Relaxed surfaces of CaNiPd3O8 (R-3m)

Miller indices refer to the conventional cell with roughly a = 6.1 Å, c = 16.5 Å. A slab's termination, or an adsorbate's site, needn't be the most stable one. Unless it was free, the lattice is the bulk crystal's, which may come from another functional.

A (0001) slab with OH added as an adsorbate (4 Ca, 1 H, 4 Ni, 33 O and 12 Pd atoms, net moment 0.9 μB), relaxed in r2SCAN with the first 27 atoms held:
54
Lattice="6.0442 0 0 0 10.4674 0 0 0 26.0015" pbc="T T F"
Ca 3.022 5.276 6.561
O 3.022 3.556 7.916
O 1.541 6.095 7.925
O 4.503 6.095 7.925
O 1.495 0.857 8.008
O 4.549 0.857 8.008
O 0 3.504 7.971
O 0 8.727 8.014
O 3.022 8.708 7.996
Pd 0 1.729 8.971
Ni 3.022 1.711 9.024
Pd 1.502 4.358 8.999
Pd 4.542 4.358 8.999
Pd 3.022 6.993 9.015
Pd 1.502 9.599 8.984
Pd 4.542 9.599 8.984
Ni 0 7.012 9.05
O 0 0.008 9.989
O 1.471 2.667 10.03
O 4.573 2.667 10.03
O 0 5.161 10.041
O 3.022 5.223 10
O 3.022 10.412 10.048
O 1.577 7.863 10.06
O 4.467 7.863 10.06
Ca 3.022 8.79 11.742
Ca 0 3.42 11.76
O 0.001 1.76 13.39
O 1.466 4.291 13.432
O 4.58 4.291 13.432
O 3.023 7.049 13.423
O 3.023 1.68 13.48
O 0.001 6.955 13.485
O 1.478 9.569 13.498
O 4.566 9.569 13.497
Ni 0.001 10.437 14.443
Pd 1.512 2.567 14.471
Pd 4.534 2.567 14.471
Pd 0.001 5.191 14.468
Ni 3.023 5.18 14.461
Pd 1.506 7.813 14.499
Pd 4.54 7.814 14.498
Pd 3.023 10.434 14.509
O 1.428 0.799 15.412
O 4.618 0.799 15.411
O 3.023 3.413 15.449
O 0.001 3.451 15.455
O 1.482 6.089 15.502
O 4.566 6.091 15.5
O 3.022 8.678 15.498
O 0 8.599 15.563
Ca 6.021 6.884 17.259
O 5.575 6.92 19.207
H 5.387 6.943 20.142

A (0001) slab (4 Ca, 4 Ni, 32 O and 12 Pd atoms), relaxed in HSE06+D4 with the first 27 atoms held:
52
Lattice="6.0442 0 0 0 10.4674 0 0 0 26.0015" pbc="T T F"
Ca 3.022 5.276 6.561
O 3.022 3.556 7.916
O 1.541 6.095 7.925
O 4.503 6.095 7.925
O 1.495 0.857 8.008
O 4.549 0.857 8.008
O 0 3.504 7.971
O 0 8.727 8.014
O 3.022 8.708 7.996
Pd 0 1.729 8.971
Ni 3.022 1.711 9.024
Pd 1.502 4.358 8.999
Pd 4.542 4.358 8.999
Pd 3.022 6.993 9.015
Pd 1.502 9.599 8.984
Pd 4.542 9.599 8.984
Ni 0 7.012 9.05
O 0 0.008 9.989
O 1.471 2.667 10.03
O 4.573 2.667 10.03
O 0 5.161 10.041
O 3.022 5.223 10
O 3.022 10.412 10.048
O 1.577 7.863 10.06
O 4.467 7.863 10.06
Ca 3.022 8.79 11.742
Ca 0 3.42 11.76
O 0 1.812 13.439
O 1.417 4.33 13.423
O 4.627 4.33 13.423
O 3.022 7.087 13.439
O 3.022 1.73 13.508
O 0 6.99 13.497
O 1.569 9.534 13.455
O 4.475 9.534 13.455
Ni 0 0.029 14.435
Ni 3.022 5.196 14.408
Pd 3.022 0.017 14.494
Pd 1.52 2.603 14.481
Pd 4.525 2.603 14.481
Pd 0 5.215 14.451
Pd 1.518 7.858 14.466
Pd 4.526 7.858 14.466
O 1.553 0.896 15.444
O 4.491 0.896 15.444
O 3.022 3.45 15.434
O 0 3.5 15.437
O 1.453 6.136 15.525
O 4.591 6.136 15.525
O 0 8.631 15.532
O 3.022 8.707 15.463
Ca 0 6.941 16.9

A (0001) slab with OH added as an adsorbate (4 Ca, 1 H, 4 Ni, 33 O and 12 Pd atoms, net moment 1 μB), relaxed in HSE06+D4 with the first 27 atoms held:
54
Lattice="6.0442 0 0 0 10.4674 0 0 0 26.0015" pbc="T T F"
Ca 3.022 5.276 6.561
O 3.022 3.556 7.916
O 1.541 6.095 7.925
O 4.503 6.095 7.925
O 1.495 0.857 8.008
O 4.549 0.857 8.008
O 0 3.504 7.971
O 0 8.727 8.014
O 3.022 8.708 7.996
Pd 0 1.729 8.971
Ni 3.022 1.711 9.024
Pd 1.502 4.358 8.999
Pd 4.542 4.358 8.999
Pd 3.022 6.993 9.015
Pd 1.502 9.599 8.984
Pd 4.542 9.599 8.984
Ni 0 7.012 9.05
O 0 0.008 9.989
O 1.471 2.667 10.03
O 4.573 2.667 10.03
O 0 5.161 10.041
O 3.022 5.223 10
O 3.022 10.412 10.048
O 1.577 7.863 10.06
O 4.467 7.863 10.06
Ca 3.022 8.79 11.742
Ca 0 3.42 11.76
O 0 1.77 13.372
O 1.444 4.273 13.414
O 4.603 4.273 13.412
O 3.022 7.083 13.398
O 3.022 1.68 13.473
O 0.001 6.958 13.473
O 1.485 9.573 13.481
O 4.558 9.575 13.482
Pd 1.509 2.562 14.43
Pd 4.535 2.562 14.431
Pd 0.001 5.193 14.427
Ni 3.022 5.179 14.423
Ni -0.001 10.439 14.399
Pd 1.501 7.819 14.457
Pd 4.543 7.82 14.455
Pd 3.022 10.435 14.468
O 1.432 0.794 15.346
O 4.611 0.795 15.346
O 3.021 3.373 15.397
O 0 3.451 15.383
O 1.45 6.114 15.445
O 4.595 6.114 15.438
O 3.022 8.68 15.422
O 0 8.589 15.496
Ca 6.001 6.903 17.228
O 5.216 6.981 19.042
H 4.918 6.999 19.945

A (0001) slab (4 Ca, 4 Ni, 32 O and 12 Pd atoms), relaxed in RPBE:
52
Lattice="6.1741 0 0 0 10.6912 0 0 0 26.253" pbc="T T F"
Ca 3.087 5.393 7.851
O 3.087 3.645 9.204
O 1.582 6.231 9.212
O 4.592 6.231 9.212
O 1.539 0.884 9.334
O 4.636 0.884 9.334
O 0 3.581 9.27
O 0 8.92 9.333
O 3.087 8.907 9.306
Ni 3.087 1.741 10.347
Pd 0 1.775 10.29
Pd 1.534 4.459 10.301
Pd 4.64 4.459 10.301
Pd 3.087 7.149 10.321
Pd 1.536 9.81 10.309
Pd 4.638 9.81 10.309
Ni 0 7.179 10.37
O 0 0.015 11.319
O 3.087 5.344 11.308
O 1.499 2.738 11.352
O 4.675 2.738 11.352
O 0 5.275 11.355
O 1.615 8.035 11.386
O 4.559 8.035 11.386
O 3.087 10.626 11.389
Ca 0 3.508 13.127
Ca 3.087 8.962 13.126
O 0 1.843 14.864
O 3.087 1.763 14.934
O 1.472 4.434 14.867
O 4.702 4.434 14.867
O 0 7.126 14.944
O 3.087 7.195 14.898
O 1.588 9.731 14.901
O 4.586 9.731 14.901
Ni 0 0.037 15.906
Pd 1.551 2.659 15.944
Pd 4.623 2.659 15.944
Pd 0 5.32 15.932
Ni 3.087 5.29 15.883
Pd 3.087 0.003 15.963
Pd 1.553 8.011 15.952
Pd 4.621 8.011 15.952
O 1.548 0.894 16.919
O 4.626 0.894 16.919
O 3.087 3.549 16.92
O 0 3.562 16.947
O 1.505 6.238 17.041
O 4.669 6.238 17.041
O 0 8.824 17.049
O 3.087 8.889 16.983
Ca 0 7.076 18.402

A (0001) slab with H added as an adsorbate (4 Ca, 1 H, 4 Ni, 32 O and 12 Pd atoms, net moment 0.9 μB), relaxed in RPBE with the first 35 atoms held:
53
Lattice="6.1741 0 0 0 10.6912 0 0 0 26.253" pbc="T T F"
Ca 3.087 5.393 6.601
O 0 3.581 8.02
O 3.087 3.645 7.954
O 1.582 6.231 7.962
O 4.592 6.231 7.962
O 1.539 0.884 8.084
O 4.636 0.884 8.084
O 0 8.92 8.083
O 3.087 8.907 8.056
Pd 0 1.775 9.04
Ni 3.087 1.741 9.097
Pd 1.534 4.459 9.051
Pd 4.64 4.459 9.051
Pd 3.087 7.149 9.071
Ni 0 7.179 9.12
Pd 1.536 9.81 9.059
Pd 4.638 9.81 9.059
O 0 0.015 10.069
O 1.499 2.738 10.102
O 4.675 2.738 10.102
O 0 5.275 10.105
O 3.087 5.344 10.058
O 1.615 8.035 10.136
O 4.559 8.035 10.136
O 3.087 10.626 10.139
Ca 0 3.508 11.877
Ca 3.087 8.962 11.876
O 0 1.843 13.614
O 1.472 4.434 13.617
O 4.702 4.434 13.617
O 3.087 7.195 13.648
O 3.087 1.763 13.684
O 0 7.126 13.694
O 1.588 9.731 13.651
O 4.586 9.731 13.651
Ni 3.087 5.357 13.383
Pd 1.537 2.644 14.723
Pd 4.637 2.644 14.723
Pd 1.555 8.005 14.742
Pd 4.62 8.005 14.742
Ni 0 10.683 14.671
Pd 3.087 10.678 14.717
Pd 0 5.353 14.757
O 1.534 0.866 15.675
O 4.641 0.866 15.675
O 0 3.548 15.741
H 3.087 4.33 15.844
O 0 8.881 15.8
O 3.087 8.904 15.775
O 3.087 3.348 15.918
O 1.417 6.301 15.904
O 4.757 6.3 15.904
Ca 0 7.229 17.261

A (0001) slab with H added as an adsorbate (4 Ca, 1 H, 4 Ni, 32 O and 12 Pd atoms, net moment 1 μB), relaxed in RPBE with the first 35 atoms held:
53
Lattice="6.1741 0 0 0 10.6912 0 0 0 26.253" pbc="T T F"
Ca 3.087 5.393 6.601
O 0 3.581 8.02
O 3.087 3.645 7.954
O 1.582 6.231 7.962
O 4.592 6.231 7.962
O 1.539 0.884 8.084
O 4.636 0.884 8.084
O 0 8.92 8.083
O 3.087 8.907 8.056
Pd 0 1.775 9.04
Ni 3.087 1.741 9.097
Pd 1.534 4.459 9.051
Pd 4.64 4.459 9.051
Pd 3.087 7.149 9.071
Ni 0 7.179 9.12
Pd 1.536 9.81 9.059
Pd 4.638 9.81 9.059
O 0 0.015 10.069
O 1.499 2.738 10.102
O 4.675 2.738 10.102
O 0 5.275 10.105
O 3.087 5.344 10.058
O 1.615 8.035 10.136
O 4.559 8.035 10.136
O 3.087 10.626 10.139
Ca 0 3.508 11.877
Ca 3.087 8.962 11.876
O 0 1.843 13.614
O 1.472 4.434 13.617
O 4.702 4.434 13.617
O 3.087 7.195 13.648
O 3.087 1.763 13.684
O 0 7.126 13.694
O 1.588 9.731 13.651
O 4.586 9.731 13.651
Ni 3.085 5.309 14.63
Ni 0.052 10.687 14.609
Pd 1.559 2.661 14.693
Pd 4.633 2.71 14.684
Pd 0.009 5.323 14.686
Pd 1.556 8.001 14.711
Pd 4.62 8.005 14.713
Pd 3.056 10.657 14.722
O 1.55 0.886 15.681
O 4.654 0.907 15.746
O 0.031 3.576 15.733
O 3.096 3.56 15.674
O 1.516 6.236 15.79
O 4.672 6.234 15.794
O 0.003 8.829 15.818
O 3.082 8.829 15.793
H 4.567 1.022 16.709
Ca 0.006 7.071 17.139

A (0001) slab with H added as an adsorbate (4 Ca, 1 H, 4 Ni, 32 O and 12 Pd atoms, net moment 1 μB), relaxed in r2SCAN with the first 27 atoms held:
53
Lattice="6.0436 0 0 0 10.4662 0 0 0 26.0021" pbc="T T F"
Ca 3.022 5.276 6.561
O 3.022 3.556 7.915
O 1.541 6.095 7.925
O 4.503 6.095 7.925
O 1.495 0.858 8.007
O 4.549 0.858 8.007
O 0 3.504 7.971
O 0 8.726 8.014
O 3.022 8.707 7.996
Pd 0 1.73 8.971
Ni 3.022 1.711 9.024
Pd 1.502 4.358 9
Pd 4.541 4.358 9
Pd 3.022 6.993 9.015
Pd 1.502 9.599 8.984
Pd 4.541 9.599 8.984
Ni 0 7.012 9.05
O 0 0.009 9.989
O 1.471 2.667 10.03
O 4.573 2.667 10.03
O 0 5.161 10.041
O 3.022 5.223 10.001
O 3.022 10.411 10.048
O 1.577 7.863 10.061
O 4.467 7.863 10.061
Ca 3.022 8.79 11.742
Ca 0 3.419 11.76
O 2.993 1.915 13.446
O 1.405 4.381 13.434
O 4.554 4.352 13.418
O 5.997 1.819 13.465
O 2.974 7.047 13.47
O 5.987 7.003 13.485
O 1.502 9.497 13.46
O 4.437 9.549 13.528
Ni 6.04 0.009 14.439
Ni 2.969 5.229 14.449
Pd 2.94 0.012 14.52
Pd 1.484 2.648 14.508
Pd 4.481 2.692 14.494
Pd 5.998 5.235 14.48
Pd 1.471 7.832 14.519
Pd 4.467 7.841 14.532
O 1.478 0.915 15.475
O 2.983 3.521 15.493
O 6.006 3.528 15.531
O 4.497 0.975 15.56
O 1.421 6.097 15.586
O 4.515 6.094 15.582
O 2.958 8.547 15.632
O 5.995 8.654 15.609
H 4.323 1.153 16.49
Ca 5.989 6.923 16.937

A (0001) slab with H added as an adsorbate (4 Ca, 1 H, 4 Ni, 32 O and 12 Pd atoms, net moment 1 μB), relaxed in r2SCAN with the first 27 atoms held:
53
Lattice="6.0436 0 0 0 10.4662 0 0 0 26.0021" pbc="T T F"
Ca 3.022 5.276 6.561
O 3.022 3.556 7.915
O 1.541 6.095 7.925
O 4.503 6.095 7.925
O 1.495 0.858 8.007
O 4.549 0.858 8.007
O 0 3.504 7.971
O 0 8.726 8.014
O 3.022 8.707 7.996
Pd 0 1.73 8.971
Ni 3.022 1.711 9.024
Pd 1.502 4.358 9
Pd 4.541 4.358 9
Pd 3.022 6.993 9.015
Pd 1.502 9.599 8.984
Pd 4.541 9.599 8.984
Ni 0 7.012 9.05
O 0 0.009 9.989
O 1.471 2.667 10.03
O 4.573 2.667 10.03
O 0 5.161 10.041
O 3.022 5.223 10.001
O 3.022 10.411 10.048
O 1.577 7.863 10.061
O 4.467 7.863 10.061
Ca 3.022 8.79 11.742
Ca 0 3.419 11.76
O 0.014 1.808 13.432
O 4.612 4.353 13.437
O 2.851 6.994 13.393
O 4.525 9.573 13.444
O 3.027 1.738 13.505
O 1.462 4.317 13.451
O 0.06 7.003 13.549
O 1.56 9.525 13.507
Ni 0 0.046 14.368
Ni 3.03 5.209 14.435
Pd 3.048 0.006 14.519
Pd 1.529 2.601 14.522
Pd 4.535 2.613 14.504
Pd 0.021 5.215 14.488
Pd 4.567 7.862 14.486
Pd 1.559 7.849 14.579
O 1.522 0.841 15.487
O 4.552 0.877 15.464
O 0.005 3.49 15.507
O 3.038 3.476 15.485
O 3.081 8.722 15.535
O 1.502 6.082 15.609
O 4.57 6.106 15.557
O 0.356 8.744 16.098
H 0.829 9.557 16.354
Ca 6.021 6.758 16.994

A (0001) slab with H added as an adsorbate (4 Ca, 1 H, 4 Ni, 32 O and 12 Pd atoms, net moment 1 μB), relaxed in HSE06+D4 with the first 27 atoms held:
53
Lattice="6.0436 0 0 0 10.4662 0 0 0 26.0021" pbc="T T F"
Ca 3.022 5.276 6.561
O 3.022 3.556 7.915
O 1.541 6.095 7.925
O 4.503 6.095 7.925
O 1.495 0.858 8.007
O 4.549 0.858 8.007
O 0 3.504 7.971
O 0 8.726 8.014
O 3.022 8.707 7.996
Pd 0 1.73 8.971
Ni 3.022 1.711 9.024
Pd 1.502 4.358 9
Pd 4.541 4.358 9
Pd 3.022 6.993 9.015
Pd 1.502 9.599 8.984
Pd 4.541 9.599 8.984
Ni 0 7.012 9.05
O 0 0.009 9.989
O 1.471 2.667 10.03
O 4.573 2.667 10.03
O 0 5.161 10.041
O 3.022 5.223 10.001
O 3.022 10.411 10.048
O 1.577 7.863 10.061
O 4.467 7.863 10.061
Ca 3.022 8.79 11.742
Ca 0 3.419 11.76
O 5.996 1.843 13.445
O 2.989 1.937 13.426
O 4.573 4.345 13.402
O 1.387 4.374 13.414
O 5.992 6.996 13.476
O 2.978 7.063 13.452
O 1.529 9.483 13.457
O 4.425 9.524 13.514
Ni 6.04 0.008 14.401
Ni 2.97 5.226 14.404
Pd 5.999 5.231 14.44
Pd 2.941 0.009 14.485
Pd 1.485 2.651 14.466
Pd 4.477 2.696 14.452
Pd 1.478 7.823 14.484
Pd 4.469 7.831 14.494
O 1.492 0.934 15.414
O 2.983 3.499 15.436
O 4.468 0.985 15.493
O 6.001 3.533 15.46
O 1.399 6.099 15.526
O 4.538 6.097 15.524
O 2.967 8.517 15.575
O 5.998 8.618 15.553
H 4.295 1.153 16.421
Ca 5.989 6.912 16.89
